Relaxed point defects in Ti2SiC (P63/mmc)

Each is one defect in a periodic cell, named by the atoms that it adds and removes. Nearby atoms may have rearranged, and its site needn't be the most stable one. Unless it was free, the lattice is the bulk crystal's, which may come from another functional.

One interstitial Be atom (BeC18Si18Ti36), relaxed in r2SCAN with the lattice free:
73
Lattice="4.5807 7.934 0 4.5807 -7.934 0 0 0 -12.8062" pbc="T T T"
C 4.582 2.643 -12.737
Ti 4.582 -4.423 -11.656
Ti 3.043 -1.757 -11.656
Ti 6.121 -1.757 -11.656
Ti 1.513 0.872 -11.681
Ti 7.651 0.872 -11.681
Ti 4.582 6.187 -11.681
Ti 4.582 0.863 -11.597
Ti 3.041 3.534 -11.597
Ti 6.124 3.534 -11.597
Si 4.582 -6.226 -9.617
Si 3.099 -3.502 -9.617
Si 6.066 -3.502 -9.617
Si 1.482 -0.856 -9.617
Si 4.582 -0.933 -9.617
Si 7.683 -0.856 -9.617
Si 3.001 1.731 -9.617
Si 6.163 1.731 -9.617
Si 4.582 4.469 -9.617
Ti 4.582 -4.423 -7.578
Ti 3.043 -1.757 -7.578
Ti 6.121 -1.757 -7.578
Ti 1.513 0.872 -7.553
Ti 4.582 0.863 -7.638
Ti 7.651 0.872 -7.553
Ti 3.041 3.534 -7.638
Ti 6.124 3.534 -7.638
Ti 4.582 6.187 -7.553
C 4.582 2.643 -6.497
C 3.06 -5.289 -6.418
C 6.104 -5.289 -6.418
C 1.532 -2.642 -6.418
C 4.582 -2.646 -6.424
C 7.632 -2.642 -6.418
C 0.002 -0.001 -6.372
C 3.054 -0.006 -6.418
C 6.11 -0.006 -6.418
Ti 3.048 -3.532 -5.254
Ti 6.117 -3.532 -5.254
Ti 4.582 -0.874 -5.254
Ti 3.091 1.782 -5.307
Ti 6.073 1.782 -5.307
Ti 4.582 4.365 -5.307
Ti 4.582 -6.177 -5.161
Ti 1.524 -0.88 -5.161
Ti 7.641 -0.88 -5.161
Si 4.582 -4.287 -3.214
Si 3.161 -1.825 -3.214
Si 6.004 -1.825 -3.214
Be 0.002 -0.001 -3.214
Si 4.582 0.923 -3.214
Si 1.838 1.059 -3.214
Si 7.326 1.059 -3.214
Si 3.092 3.504 -3.214
Si 6.073 3.504 -3.214
Si 4.582 5.812 -3.214
Ti 4.582 -6.177 -1.267
Ti 1.524 -0.88 -1.267
Ti 7.641 -0.88 -1.267
Ti 3.048 -3.532 -1.174
Ti 6.117 -3.532 -1.174
Ti 4.582 -0.874 -1.174
Ti 3.091 1.782 -1.121
Ti 6.073 1.782 -1.121
Ti 4.582 4.365 -1.121
C 0.002 -0.001 -0.056
C 3.06 -5.289 -0.01
C 6.104 -5.289 -0.01
C 1.532 -2.642 -0.01
C 4.582 -2.646 -0.004
C 7.632 -2.642 -0.01
C 3.054 -0.006 -0.01
C 6.11 -0.006 -0.01
